Relaxed structures from a DFT study of these cases:
- an O vacancy with added NH near the interface of amorphous HfO2 on amorphous In2O3
- an O vacancy near the interface of amorphous HfO2 on amorphous In2O3

They can include metastable forms and reference structures, such as a clean host or a free molecule. Learned potentials proposed many of the starting structures, and made any amorphous part.

A periodic cell (HHf40In52NO157), relaxed in r2SCAN:
251
Lattice="11 0 0 0 11 0 0 0 26.2338" pbc="T T T"
O 10.887 9.487 0.007
Hf 7.72 8.139 0.206
O 5.849 9.466 0.248
Hf 5.579 5.483 0.326
O 9.53 7.144 0.259
O 10.999 4.574 0.399
O 3.895 6.457 0.53
In 9.846 0.23 0.629
O 1.073 0.827 0.567
In 1.813 5.699 0.565
O 7.739 0.869 0.744
O 2.726 3.678 0.989
O 2.803 9.666 1.115
In 5.735 0.34 1.385
In 0.768 2.912 1.412
In 4.338 8.292 1.428
O 3.785 1.266 1.587
O 6.502 7.191 1.646
O 8.669 9.332 1.663
O 9.91 1.987 1.884
In 10.719 8.314 1.893
In 7.93 2.86 2.039
O 5.581 4.604 2.103
O 1.506 7.236 2.077
In 2.128 0.141 2.447
O 6.101 2.013 2.638
In 4.189 3.061 2.69
O 1.008 4.74 2.89
O 8.251 4.713 3.035
O 0.195 10.179 3.051
O 5.622 10.145 3.205
O 1.376 1.943 3.285
In 7.486 9.157 3.326
O 4.258 7.478 3.401
In 6.489 5.927 3.461
In 10.152 5.33 3.615
O 10.03 7.454 3.746
In 2.359 6.421 3.78
In 10.29 1.415 3.905
O 8.248 1.974 4.082
O 3.5 4.492 4.167
O 7.158 7.562 4.503
O 2.67 10.534 4.493
In 6.332 0.923 4.561
O 4.34 1.97 4.639
In 1.573 3.591 4.656
O 10.43 3.403 4.762
In 4.226 9.016 4.86
O 7.885 10.412 4.931
In 0.775 9.559 5.016
O 2.229 8.025 5.272
O 6.411 4.984 5.424
In 8.285 3.561 5.494
O 1.261 5.571 5.551
O 10.715 0.451 5.681
O 9.22 5.47 5.658
In 8.945 7.498 5.664
In 4.799 3.681 5.805
In 3.196 0.839 6.123
O 6.686 2.35 6.218
O 5.086 10.642 6.153
O 1.834 2.547 6.443
O 10.353 8.881 6.46
O 4.6 7.87 6.651
In 8.984 10.543 6.651
In 10.746 4.906 6.998
In 2.604 6.71 6.983
O 4.146 5.154 7.211
In 5.993 6.286 7.192
O 7.557 7.851 7.191
O 9.608 3.075 7.402
In 0.318 1.572 7.518
O 4.208 2.291 7.453
O 1.875 10.873 7.598
In 5.999 1.337 7.886
In 5.722 9.288 7.875
O 1.549 5.013 8.124
O 7.397 10.733 8.071
O 10.054 6.444 8.26
O 10.111 0.098 8.38
In 2.942 3.58 8.485
O 7.234 5.106 8.643
O 1.674 7.683 8.559
In 0.38 9.279 8.558
O 4.7 10.908 9.009
In 8.264 7.145 9.085
O 5.935 7.61 9.125
O 1.495 2.141 9.347
In 8.675 3.458 9.315
In 2.657 0.329 9.591
O 6.616 2.327 9.629
In 0.652 6.066 9.681
O 9.581 8.848 9.672
O 10.438 4.331 9.921
In 8.626 10.773 9.987
O 4.039 4.154 10.12
In 6.035 4.412 10.278
O 1.336 9.977 10.435
O 9.333 1.771 10.62
O 6.694 9.945 10.832
In 5.578 0.736 10.868
In 0.328 2.867 11.066
O 8.013 7.257 11.17
O 3.532 7.416 11.234
In 5.688 7.985 11.186
O 3.604 1.093 11.334
O 7.877 4.206 11.281
O 0.479 7.126 11.443
O 1.623 4.684 11.495
In 3.567 5.377 11.82
In 9.728 8.271 11.798
N 5.757 5.92 11.853
In 1.992 8.607 11.866
O 9.045 10.279 12.062
In 8.279 2.532 12.419
O 6.725 1.144 12.499
O 0.967 1.611 12.736
In 7.802 5.809 12.734
H 5.428 6.001 12.815
O 10.217 3.691 12.862
In 3.053 2.214 13.018
In 0.26 5.5 12.967
O 4.4 3.732 13.107
O 5.809 8.703 13.215
In 7.217 10.231 13.245
In 10.511 0.001 13.317
O 0.225 9.056 13.283
O 9.557 6.801 13.426
O 3.116 9.097 13.551
O 9.283 1.565 14.015
O 7.179 3.435 14.138
O 1.576 3.984 14.235
O 4.062 6.108 14.219
O 3.666 1.029 14.604
Hf 0.126 2.676 14.602
O 6.841 5.96 14.6
O 0.841 6.485 14.731
O 8.756 9.293 14.687
Hf 5.406 4.311 14.807
Hf 4.51 8.141 14.751
In 2.254 10.454 14.835
O 0.514 0.569 15.132
Hf 10.465 8.038 15.131
O 6.91 0.365 15.154
Hf 2.467 5.532 15.53
Hf 7.946 2.221 15.612
O 9.677 3.662 15.634
O 1.21 8.862 15.732
O 6.182 8.415 15.848
O 3.599 3.858 15.924
O 3.874 9.782 16.089
Hf 4.939 0.643 16.199
O 5.908 2.622 16.262
O 9.282 6.561 16.289
Hf 7.175 6.835 16.432
O 3.341 7.218 16.358
Hf 8.098 10.091 16.488
O 9.148 0.853 16.59
O 0.888 2.47 16.605
O 5.705 5.37 16.698
O 10.072 9.419 16.908
Hf 9.412 4.755 17.287
Hf 0.094 0.774 17.398
O 1.757 5.079 17.37
Hf 2.264 8.542 17.407
O 8.048 3.249 17.468
O 6.256 10.724 17.475
O 3.675 1.193 17.63
Hf 2.575 3.14 17.647
O 7.862 8.384 17.758
O 1.542 10.442 17.876
Hf 6.25 4.006 17.999
O 0.662 7.503 18.143
O 7.663 5.63 18.238
O 4.405 3.47 18.553
O 10.622 4.461 18.789
Hf 9.912 8.629 18.8
O 8.485 10.396 18.817
O 10.094 1.561 19.041
O 1.508 1.69 18.952
Hf 6.58 9.681 19.12
O 3.179 9.056 19.213
Hf 2.937 0.17 19.373
Hf 1.218 5.837 19.376
O 5.852 7.843 19.372
O 2.139 3.906 19.64
O 3.158 6.281 19.576
O 9.081 7.184 19.899
O 4.978 10.732 19.905
Hf 0.251 2.933 20.134
O 6.152 4.47 20.081
Hf 7.162 6.403 20.21
O 10.509 9.892 20.242
Hf 8.953 0.599 20.429
Hf 4.103 3.676 20.524
Hf 4.044 7.677 20.515
O 7.218 1.795 20.592
O 0.536 7.409 20.668
O 3.68 1.71 20.781
O 7.196 10.236 21.057
O 0.297 4.908 21.19
O 1.939 10.755 21.208
O 9.594 2.485 21.343
O 8.442 5.131 21.291
Hf 5.637 0.775 21.534
O 5.498 6.648 21.51
Hf 0.862 9.097 21.726
Hf 7.464 3.484 21.83
Hf 9.916 6.526 21.837
O 1.103 2.466 21.994
O 3.208 4.721 21.986
O 7.816 7.592 21.985
O 5.386 2.85 22.148
O 2.806 8.062 22.051
O 9.342 0.114 22.372
O 10.029 8.519 22.638
O 4.271 10.921 22.726
Hf 2.483 1.057 22.822
Hf 8.06 9.551 22.878
Hf 1.33 4.439 23.026
O 6.479 4.772 23.204
O 0.654 6.447 23.225
Hf 10.245 1.778 23.285
Hf 6.514 6.791 23.377
O 6.799 0.311 23.514
O 8.222 2.761 23.51
Hf 4.457 4.392 23.617
O 6.177 8.821 23.636
O 0.826 0.59 23.822
O 3.008 2.815 23.816
O 1.173 9.03 23.816
O 9.208 6.277 23.889
O 10.763 3.648 24.005
O 4.586 6.427 23.975
Hf 2.646 7.304 24.008
O 2.514 5.223 24.512
Hf 5.046 10.295 24.531
Hf 10.488 7.864 24.68
O 8.596 9.006 24.796
O 3.152 0.418 24.865
O 3.545 8.905 24.91
O 9.375 1.109 25.02
Hf 7.449 1.76 25.101
In 9.408 4.747 25.325
O 6.906 6.546 25.423
O 4.991 3.877 25.512
O 5.499 1.123 25.579
O 1.299 7.378 25.608
Hf 1.8 10.073 25.56
In 3.553 2.234 25.873
O 7.851 3.588 26.182

A periodic cell (HHf40In52NO157, charge +1, net moment 1 μB), relaxed in r2SCAN:
251
Lattice="11 0 0 0 11 0 0 0 26.2338" pbc="T T T"
O 10.884 9.484 0.012
Hf 7.718 8.145 0.205
O 5.85 9.464 0.248
Hf 5.578 5.476 0.325
O 9.527 7.139 0.255
O -0.001 4.576 0.407
O 3.898 6.456 0.534
In 9.844 0.231 0.624
O 1.071 0.818 0.575
In 1.815 5.699 0.556
O 7.735 0.873 0.746
O 2.723 3.676 0.995
O 2.804 9.652 1.124
In 5.731 0.333 1.385
In 0.767 2.908 1.418
In 4.348 8.287 1.439
O 3.78 1.259 1.589
O 6.507 7.195 1.66
O 8.666 9.325 1.669
O 9.912 1.983 1.887
In 10.711 8.306 1.896
In 7.925 2.837 2.037
O 5.573 4.596 2.102
O 1.492 7.218 2.086
In 2.127 0.13 2.452
O 6.091 2.002 2.649
In 4.183 3.051 2.695
O 0.993 4.722 2.911
O 8.225 4.666 3.096
O 0.192 10.167 3.064
O 5.611 10.122 3.204
O 1.371 1.927 3.296
In 7.474 9.121 3.324
O 4.259 7.451 3.411
In 6.457 5.92 3.465
In 10.138 5.319 3.619
In 2.352 6.4 3.784
O 10.009 7.441 3.753
In 10.291 1.392 3.905
O 8.247 1.924 4.076
O 3.491 4.474 4.178
O 7.136 7.541 4.526
O 2.667 10.508 4.499
In 6.324 0.895 4.556
O 4.324 1.948 4.646
In 1.564 3.571 4.666
O 10.418 3.382 4.787
In 4.223 8.993 4.869
O 7.864 10.37 4.94
In 0.773 9.532 5.021
O 2.228 8 5.286
In 8.256 3.551 5.442
O 6.381 4.964 5.421
O 1.259 5.55 5.571
O 10.705 0.43 5.69
O 9.197 5.451 5.663
In 8.932 7.481 5.678
In 4.781 3.653 5.816
In 3.18 0.818 6.121
O 6.675 2.337 6.21
O 5.083 10.63 6.168
O 1.824 2.534 6.462
O 10.351 8.857 6.475
In 8.979 10.522 6.643
O 4.598 7.848 6.666
In 10.723 4.875 6.983
In 2.589 6.679 6.995
O 4.134 5.128 7.239
In 5.994 6.264 7.155
O 7.557 7.807 7.22
O 9.614 3.041 7.434
In 0.295 1.543 7.519
O 4.194 2.261 7.473
O 1.855 10.858 7.595
In 5.978 1.276 7.85
In 5.744 9.244 7.877
O 7.397 10.703 8.062
O 1.498 4.977 8.153
O 10.031 6.419 8.256
O 10.102 0.045 8.402
In 2.897 3.546 8.473
O 7.218 5.046 8.616
O 1.666 7.652 8.58
In 0.348 9.229 8.565
O 4.678 10.851 9.008
In 8.242 7.066 9.136
O 5.96 7.567 9.145
In 8.633 3.422 9.303
O 1.442 2.126 9.36
In 2.626 0.308 9.57
O 6.587 2.265 9.609
In 0.606 6.056 9.687
O 9.545 8.78 9.723
O 10.318 4.377 10.014
In 8.622 10.729 9.98
O 3.967 4.111 10.144
In 5.957 4.336 10.162
O 1.332 9.938 10.428
O 9.3 1.762 10.636
In 5.542 0.66 10.845
O 6.724 9.909 10.773
In 0.274 2.898 11.052
In 5.751 8.009 11.178
O 3.568 1.042 11.324
O 7.692 4.133 11.313
O 8.046 7.032 11.278
O 3.57 7.352 11.278
O 1.599 4.658 11.496
O 0.492 7.128 11.454
N 5.666 5.934 11.718
In 9.696 8.242 11.84
In 3.54 5.32 11.879
In 1.997 8.595 11.868
O 9.018 10.268 12.081
In 8.171 2.422 12.387
O 6.625 1.063 12.518
O 0.891 1.726 12.731
H 5.832 5.96 12.73
O 10.015 3.927 12.927
In 8.202 5.486 12.895
In 3.031 2.186 12.985
In 0.363 5.548 13.006
O 4.387 3.706 13.084
O 5.791 8.715 13.176
In 10.496 0.019 13.321
O 0.24 9.09 13.285
In 7.22 10.202 13.311
O 9.659 6.868 13.509
O 3.115 9.113 13.53
O 9.282 1.613 13.988
O 7.186 3.433 14.107
O 1.536 4.03 14.243
O 4.071 6.095 14.189
O 6.882 5.948 14.471
O 3.656 1.048 14.591
Hf 0.09 2.723 14.629
Hf 4.498 8.143 14.725
O 8.774 9.316 14.716
Hf 5.399 4.311 14.782
O 0.912 6.546 14.762
In 2.257 10.471 14.828
O 0.519 0.604 15.106
O 6.929 0.389 15.164
Hf 10.502 8.07 15.158
Hf 7.944 2.247 15.63
Hf 2.493 5.55 15.561
O 9.637 3.689 15.664
O 1.239 8.902 15.746
O 6.188 8.409 15.778
O 3.603 3.858 15.904
O 3.897 9.797 16.06
Hf 4.938 0.653 16.193
O 5.911 2.649 16.236
O 9.308 6.569 16.284
Hf 7.208 6.858 16.36
O 3.371 7.235 16.352
Hf 8.117 10.126 16.514
O 9.162 0.893 16.582
O 0.87 2.491 16.591
O 5.739 5.396 16.615
O 10.103 9.48 16.936
Hf 9.39 4.777 17.326
Hf 0.103 0.774 17.403
O 1.775 5.088 17.382
Hf 2.286 8.554 17.421
O 8.027 3.258 17.501
O 6.253 10.729 17.465
O 3.686 1.212 17.622
Hf 2.571 3.141 17.649
O 7.862 8.393 17.712
O 1.571 10.455 17.877
Hf 6.235 4.047 17.977
O 0.675 7.517 18.133
O 7.642 5.667 18.207
O 4.396 3.509 18.535
O 10.626 4.473 18.793
Hf 9.93 8.639 18.812
O 8.479 10.401 18.812
O 1.512 1.704 18.932
O 10.103 1.559 19.042
Hf 6.574 9.692 19.12
O 3.201 9.07 19.215
Hf 2.947 0.182 19.382
Hf 1.224 5.846 19.385
O 5.855 7.857 19.374
O 2.139 3.912 19.642
O 3.162 6.296 19.574
O 9.072 7.195 19.886
O 4.986 10.753 19.9
Hf 0.253 2.94 20.139
O 6.153 4.486 20.061
Hf 7.158 6.415 20.209
O 10.51 9.905 20.244
Hf 8.949 0.609 20.43
Hf 4.106 3.691 20.52
Hf 4.049 7.685 20.524
O 7.219 1.804 20.596
O 0.525 7.426 20.657
O 3.682 1.726 20.771
O 7.198 10.242 21.054
O 0.3 4.918 21.188
O 1.94 10.764 21.202
O 9.593 2.494 21.34
O 8.444 5.138 21.278
Hf 5.64 0.789 21.539
O 5.5 6.654 21.509
Hf 0.863 9.108 21.733
Hf 7.468 3.494 21.829
Hf 9.911 6.535 21.838
O 1.103 2.474 21.992
O 3.209 4.727 21.983
O 7.817 7.595 21.983
O 2.799 8.069 22.049
O 5.387 2.865 22.14
O 9.338 0.123 22.371
O 10.027 8.528 22.637
O 4.267 10.931 22.724
Hf 2.478 1.064 22.827
Hf 8.059 9.559 22.878
Hf 1.328 4.446 23.027
O 6.481 4.78 23.201
O 0.651 6.456 23.223
Hf 10.24 1.787 23.287
Hf 6.518 6.797 23.382
O 6.795 0.321 23.509
O 8.218 2.768 23.509
Hf 4.458 4.397 23.614
O 6.176 8.828 23.631
O 0.819 0.597 23.817
O 3.008 2.82 23.816
O 1.173 9.038 23.818
O 9.203 6.282 23.886
O 10.761 3.657 24.005
O 4.586 6.431 23.971
Hf 2.646 7.31 24.008
O 2.513 5.229 24.512
Hf 5.042 10.299 24.529
Hf 10.487 7.87 24.681
O 8.594 9.011 24.796
O 3.145 0.418 24.868
O 3.546 8.907 24.91
O 9.369 1.115 25.02
Hf 7.444 1.768 25.101
In 9.409 4.758 25.333
O 6.901 6.55 25.428
O 4.99 3.876 25.508
O 5.496 1.122 25.58
O 1.301 7.386 25.609
Hf 1.802 10.066 25.571
In 3.551 2.234 25.875
O 7.848 3.595 26.189

A periodic cell (HHf40In52NO157, charge +1, net moment 1 μB), relaxed in r2SCAN:
251
Lattice="11 0 0 0 11 0 0 0 26.2338" pbc="T T T"
O 10.887 9.489 0.012
Hf 7.722 8.14 0.213
Hf 5.579 5.481 0.324
O 9.53 7.149 0.27
O 5.844 9.466 0.259
O 10.988 4.576 0.415
O 3.893 6.452 0.529
In 9.841 0.23 0.635
O 1.07 0.83 0.573
In 1.81 5.694 0.568
O 7.734 0.874 0.751
O 2.721 3.678 0.995
O 2.796 9.668 1.12
In 5.729 0.339 1.391
In 0.765 2.908 1.412
In 4.325 8.288 1.419
O 3.782 1.269 1.593
O 6.504 7.186 1.647
O 8.668 9.338 1.67
O 9.91 1.987 1.892
In 10.723 8.317 1.892
In 7.926 2.846 2.037
O 5.576 4.602 2.102
O 1.51 7.237 2.081
In 2.126 0.144 2.451
O 6.095 2.012 2.65
In 4.187 3.063 2.695
O 1.002 4.742 2.902
O 8.226 4.676 3.103
O 0.195 10.181 3.062
O 5.617 10.15 3.225
O 1.372 1.944 3.296
In 7.483 9.161 3.33
O 4.266 7.473 3.401
In 6.456 5.942 3.457
In 10.142 5.335 3.605
O 10.03 7.455 3.747
In 2.36 6.422 3.784
In 10.294 1.414 3.914
O 8.251 1.945 4.082
O 3.497 4.496 4.175
O 7.151 7.564 4.508
O 2.672 10.534 4.502
In 6.33 0.922 4.565
O 4.329 1.975 4.65
In 1.572 3.59 4.659
O 10.425 3.409 4.786
In 4.229 9.021 4.854
In 0.779 9.553 5.018
O 7.875 10.395 4.953
O 2.236 8.023 5.281
In 8.257 3.585 5.429
O 6.381 5.001 5.419
O 1.272 5.571 5.566
O 10.718 0.452 5.695
O 9.202 5.48 5.654
In 8.944 7.51 5.659
In 4.782 3.686 5.817
In 3.188 0.843 6.127
O 6.679 2.376 6.209
O 5.09 10.662 6.17
O 1.831 2.553 6.458
O 10.362 8.878 6.474
O 4.605 7.885 6.655
In 8.994 10.544 6.655
In 10.732 4.898 6.964
In 2.596 6.702 6.991
In 5.998 6.308 7.145
O 4.144 5.164 7.244
O 7.561 7.858 7.195
O 9.624 3.075 7.436
In 0.307 1.575 7.526
O 4.202 2.297 7.471
O 1.875 10.88 7.613
In 5.997 1.331 7.862
In 5.738 9.302 7.86
O 1.5 4.987 8.145
O 7.41 10.748 8.074
O 10.03 6.424 8.256
O 10.122 0.081 8.406
In 2.905 3.568 8.483
O 7.228 5.118 8.63
O 1.669 7.66 8.578
In 0.387 9.268 8.561
O 4.709 10.914 9.022
In 8.256 7.141 9.097
O 5.964 7.636 9.136
In 8.649 3.476 9.303
O 1.455 2.142 9.371
In 2.654 0.336 9.593
O 6.607 2.357 9.602
In 0.608 6.059 9.681
O 9.577 8.823 9.695
In 8.639 10.784 9.987
O 3.981 4.129 10.148
O 10.325 4.398 10.056
In 5.963 4.407 10.166
O 1.377 9.937 10.433
O 9.286 1.814 10.63
O 6.725 9.995 10.821
In 5.575 0.77 10.862
In 0.281 2.875 11.08
O 7.994 7.227 11.229
O 3.603 7.353 11.249
In 5.763 8.077 11.165
O 3.595 1.086 11.338
O 7.694 4.249 11.357
O 1.589 4.661 11.498
O 0.51 7.125 11.454
N 5.629 5.981 11.758
In 9.745 8.281 11.806
In 3.515 5.305 11.892
In 2.022 8.584 11.872
O 9.055 10.29 12.059
In 8.247 2.548 12.437
O 6.699 1.161 12.511
O 0.93 1.635 12.746
In 7.931 5.769 12.804
H 5.549 6.045 12.78
O 10.146 3.745 12.898
In 3.032 2.192 13.022
In 0.283 5.503 12.987
O 4.413 3.697 13.097
O 5.82 8.725 13.186
O 0.249 9.058 13.289
In 7.227 10.259 13.261
O 9.603 6.833 13.444
In 10.481 10.982 13.377
O 3.135 9.087 13.539
O 9.275 1.578 14.024
O 7.196 3.456 14.174
O 1.57 3.988 14.227
O 4.023 6.092 14.172
O 6.764 5.997 14.5
O 3.667 1.022 14.605
Hf 0.116 2.681 14.616
Hf 4.524 8.127 14.738
O 8.795 9.337 14.672
Hf 5.395 4.285 14.811
O 0.844 6.483 14.759
In 2.265 10.447 14.83
O 0.526 0.571 15.143
O 6.92 0.367 15.161
Hf 10.488 8.051 15.151
Hf 2.469 5.53 15.544
Hf 7.953 2.216 15.641
O 9.671 3.655 15.663
O 1.237 8.864 15.734
O 6.215 8.425 15.799
O 3.601 3.851 15.915
O 3.895 9.768 16.072
Hf 4.944 0.634 16.207
O 5.91 2.615 16.267
O 9.257 6.54 16.253
O 3.372 7.21 16.346
Hf 7.187 6.843 16.414
Hf 8.107 10.083 16.498
O 9.163 0.842 16.599
O 0.894 2.477 16.602
O 5.737 5.363 16.654
O 10.071 9.374 16.907
Hf 9.401 4.754 17.309
Hf 0.113 0.782 17.411
O 1.775 5.075 17.381
Hf 2.287 8.534 17.414
O 8.047 3.238 17.5
O 6.265 10.718 17.477
O 3.679 1.186 17.631
Hf 2.578 3.134 17.658
O 7.844 8.368 17.741
O 1.545 10.429 17.883
Hf 6.252 4.011 18.001
O 0.678 7.494 18.13
O 7.654 5.639 18.23
O 4.408 3.478 18.548
O 10.629 4.462 18.79
Hf 9.939 8.623 18.823
O 8.499 10.373 18.815
O 1.513 1.688 18.947
O 10.099 1.56 19.046
Hf 6.585 9.674 19.126
O 3.194 9.055 19.211
Hf 2.945 0.164 19.385
Hf 1.226 5.834 19.381
O 5.851 7.842 19.378
O 2.144 3.901 19.645
O 3.163 6.286 19.574
O 9.072 7.189 19.896
O 4.986 10.729 19.908
Hf 0.252 2.933 20.143
O 6.155 4.471 20.078
Hf 7.159 6.403 20.219
O 10.52 9.9 20.251
Hf 8.957 0.595 20.432
Hf 4.109 3.673 20.528
Hf 4.046 7.676 20.525
O 7.223 1.793 20.595
O 0.522 7.42 20.65
O 3.685 1.708 20.779
O 7.206 10.233 21.056
O 0.302 4.909 21.189
O 1.945 10.751 21.211
O 9.596 2.483 21.348
O 8.448 5.128 21.287
Hf 5.643 0.774 21.54
O 5.497 6.646 21.515
Hf 0.866 9.096 21.737
Hf 7.471 3.482 21.834
Hf 9.916 6.525 21.842
O 1.106 2.463 21.995
O 3.213 4.719 21.985
O 7.818 7.585 21.991
O 5.391 2.85 22.147
O 2.8 8.059 22.054
O 9.343 0.114 22.375
O 10.029 8.518 22.641
O 4.272 10.921 22.729
Hf 2.486 1.058 22.827
Hf 8.062 9.55 22.884
Hf 1.335 4.439 23.027
O 6.482 4.774 23.202
O 0.66 6.45 23.216
Hf 10.246 1.775 23.292
Hf 6.513 6.793 23.386
O 6.8 0.314 23.513
O 8.227 2.767 23.519
Hf 4.46 4.391 23.617
O 6.176 8.824 23.636
O 0.829 0.587 23.826
O 3.01 2.816 23.816
O 1.172 9.029 23.824
O 9.216 6.273 23.894
O 10.771 3.645 24.01
O 4.586 6.426 23.98
Hf 2.644 7.303 24.016
O 2.515 5.221 24.513
Hf 5.044 10.295 24.535
Hf 10.487 7.863 24.687
O 8.595 9.004 24.8
O 3.154 0.421 24.869
O 3.542 8.905 24.919
O 9.372 1.106 25.025
Hf 7.447 1.76 25.104
In 9.409 4.737 25.323
O 6.909 6.547 25.426
O 4.993 3.873 25.512
O 5.499 1.12 25.583
O 1.292 7.368 25.611
Hf 1.796 10.081 25.561
In 3.554 2.237 25.877
O 7.849 3.59 26.191

A periodic cell (HHf40In52NO157, charge +1, net moment 1 μB), relaxed in r2SCAN:
251
Lattice="11 0 0 0 11 0 0 0 26.2338" pbc="T T T"
O 10.887 9.496 0.017
Hf 7.723 8.155 0.212
Hf 5.573 5.486 0.319
O 9.528 7.155 0.266
O 5.845 9.474 0.259
O 10.992 4.583 0.421
O 3.892 6.461 0.54
In 9.843 0.24 0.623
O 1.077 0.832 0.574
In 1.809 5.706 0.572
O 7.737 0.88 0.746
O 2.727 3.684 0.996
O 2.8 9.668 1.122
In 5.735 0.344 1.39
In 0.773 2.913 1.417
In 4.335 8.297 1.429
O 3.787 1.271 1.594
O 6.513 7.207 1.663
O 8.667 9.341 1.677
O 9.919 1.985 1.887
In 10.718 8.326 1.9
In 7.937 2.844 2.033
O 5.58 4.605 2.094
O 1.497 7.239 2.094
In 2.133 0.143 2.453
O 6.102 2.017 2.647
In 4.191 3.065 2.697
O 1.019 4.741 2.905
O 8.252 4.681 3.07
O 0.205 10.18 3.08
O 5.628 10.148 3.224
O 1.38 1.94 3.299
In 7.48 9.132 3.335
In 6.497 5.923 3.44
O 4.258 7.485 3.406
In 10.157 5.329 3.606
O 10.001 7.448 3.738
In 2.366 6.424 3.789
In 10.302 1.395 3.906
O 8.261 1.937 4.075
O 3.503 4.492 4.183
O 7.131 7.546 4.537
O 2.687 10.527 4.5
In 6.345 0.914 4.551
O 4.338 1.966 4.646
In 1.575 3.588 4.665
O 10.43 3.4 4.764
In 4.243 9.021 4.865
In 0.801 9.557 5.039
O 7.888 10.377 4.951
O 2.251 8.019 5.303
O 6.405 4.964 5.383
In 8.289 3.558 5.451
O 1.272 5.569 5.567
O 10.716 0.44 5.697
O 9.214 5.473 5.665
In 8.952 7.505 5.656
In 4.795 3.671 5.815
In 3.197 0.838 6.121
O 6.691 2.357 6.2
O 5.109 10.662 6.179
O 1.835 2.543 6.462
O 10.374 8.859 6.48
O 4.628 7.882 6.664
In 8.996 10.52 6.662
In 10.742 4.906 6.989
In 2.62 6.684 7.001
In 6.041 6.306 7.058
O 4.193 5.158 7.243
O 7.573 7.864 7.209
O 9.636 3.059 7.405
In 0.314 1.548 7.523
O 4.211 2.287 7.473
O 1.881 10.856 7.589
In 5.994 1.276 7.817
In 5.748 9.257 7.906
O 1.534 4.986 8.133
O 7.417 10.711 8.093
O 10.058 6.426 8.295
O 10.129 0.055 8.407
In 2.896 3.533 8.491
O 7.291 5.1 8.505
O 1.698 7.641 8.594
In 0.382 9.225 8.569
O 4.713 10.878 9.004
In 8.26 7.12 9.105
O 5.969 7.561 9.172
In 8.683 3.443 9.285
O 1.466 2.105 9.368
O 6.602 2.349 9.538
In 2.661 0.296 9.572
In 0.654 6.027 9.706
O 9.572 8.807 9.707
In 5.961 4.409 9.948
O 10.401 4.327 9.986
In 8.642 10.767 9.997
O 3.975 4.142 10.142
O 1.396 9.902 10.418
O 9.284 1.795 10.616
In 5.589 0.774 10.819
O 6.692 9.972 10.848
In 0.307 2.84 11.095
O 7.768 4.273 11.243
O 7.93 7.257 11.233
In 5.762 7.985 11.204
O 3.612 1.078 11.299
O 3.671 7.346 11.319
O 1.608 4.686 11.504
O 0.502 7.125 11.461
N 5.83 5.592 11.823
In 9.731 8.272 11.815
In 3.542 5.335 11.908
In 2.041 8.565 11.867
O 9.037 10.28 12.06
In 8.251 2.587 12.403
H 5.715 4.714 12.351
O 6.699 1.195 12.475
O 0.968 1.647 12.773
In 7.817 5.825 12.842
O 10.165 3.723 12.861
In 3.051 2.162 12.986
In 0.256 5.503 12.989
O 4.376 3.706 13.138
O 5.874 8.637 13.199
In 7.177 10.272 13.213
O 0.248 9.043 13.298
O 9.559 6.826 13.44
O 3.16 9.077 13.538
In 10.344 10.896 13.537
O 9.254 1.609 14.009
O 7.173 3.513 14.128
O 4.03 6.087 14.182
O 1.53 4.04 14.251
O 3.665 1.013 14.586
Hf 0.124 2.68 14.596
O 6.777 6.019 14.638
Hf 4.545 8.112 14.743
O 8.828 9.414 14.653
O 0.82 6.506 14.759
In 2.256 10.441 14.8
Hf 5.378 4.346 14.859
O 6.9 0.379 15.134
O 0.521 0.574 15.159
Hf 10.483 8.045 15.168
Hf 2.442 5.544 15.546
Hf 7.937 2.249 15.606
O 9.665 3.675 15.632
O 1.223 8.88 15.738
O 6.223 8.462 15.829
O 3.581 3.873 15.929
O 3.884 9.778 16.07
Hf 4.929 0.645 16.197
O 5.901 2.644 16.246
O 9.246 6.572 16.285
O 3.362 7.224 16.338
Hf 7.159 6.86 16.487
Hf 8.088 10.113 16.497
O 9.143 0.871 16.575
O 0.885 2.489 16.6
O 5.686 5.383 16.735
O 10.057 9.407 16.906
Hf 9.404 4.762 17.291
Hf 0.099 0.796 17.411
O 1.751 5.094 17.381
Hf 2.288 8.558 17.41
O 8.04 3.258 17.47
O 6.259 10.752 17.476
O 3.66 1.198 17.618
Hf 2.567 3.149 17.66
O 7.852 8.405 17.768
O 1.528 10.443 17.894
Hf 6.25 4.011 18.028
O 0.671 7.52 18.129
O 7.662 5.636 18.257
O 4.404 3.463 18.558
O 10.617 4.479 18.788
Hf 9.928 8.646 18.819
O 8.487 10.418 18.808
O 1.502 1.706 18.949
O 10.087 1.586 19.04
Hf 6.579 9.701 19.128
O 3.196 9.076 19.207
Hf 2.935 0.183 19.384
Hf 1.215 5.856 19.379
O 5.85 7.86 19.371
O 2.136 3.922 19.643
O 3.152 6.307 19.57
O 9.068 7.213 19.905
O 4.979 10.755 19.906
Hf 0.243 2.954 20.141
O 6.139 4.487 20.093
Hf 7.155 6.424 20.229
O 10.504 9.92 20.253
Hf 8.95 0.617 20.431
Hf 4.096 3.684 20.532
Hf 4.04 7.694 20.521
O 7.213 1.812 20.593
O 0.518 7.438 20.654
O 3.67 1.722 20.79
O 7.199 10.248 21.057
O 0.294 4.928 21.189
O 1.937 10.765 21.208
O 9.59 2.501 21.346
O 8.441 5.144 21.29
Hf 5.637 0.79 21.545
O 5.492 6.674 21.519
Hf 0.858 9.114 21.738
Hf 7.462 3.499 21.835
Hf 9.911 6.542 21.843
O 1.099 2.482 21.995
O 3.206 4.738 21.987
O 7.814 7.601 21.997
O 2.795 8.075 22.052
O 5.382 2.862 22.153
O 9.335 0.132 22.376
O 10.024 8.535 22.644
O 4.266 10.93 22.728
Hf 2.48 1.071 22.825
Hf 8.06 9.566 22.885
Hf 1.327 4.453 23.029
O 6.474 4.79 23.202
O 0.654 6.465 23.22
Hf 10.242 1.793 23.289
Hf 6.509 6.807 23.391
O 6.793 0.328 23.511
O 8.218 2.778 23.515
Hf 4.452 4.403 23.618
O 6.177 8.837 23.643
O 0.821 0.601 23.819
O 3.005 2.827 23.818
O 1.17 9.042 23.825
O 9.21 6.288 23.897
O 10.763 3.663 24.012
O 4.583 6.437 23.987
Hf 2.641 7.315 24.013
O 2.51 5.234 24.515
Hf 5.041 10.307 24.534
Hf 10.486 7.875 24.687
O 8.596 9.023 24.804
O 3.148 0.43 24.868
O 3.542 8.915 24.916
O 9.369 1.122 25.021
Hf 7.444 1.774 25.102
In 9.41 4.758 25.334
O 6.903 6.561 25.434
O 4.991 3.881 25.51
O 5.497 1.129 25.584
O 1.295 7.383 25.614
Hf 1.799 10.084 25.567
In 3.552 2.241 25.878
O 7.85 3.599 26.188
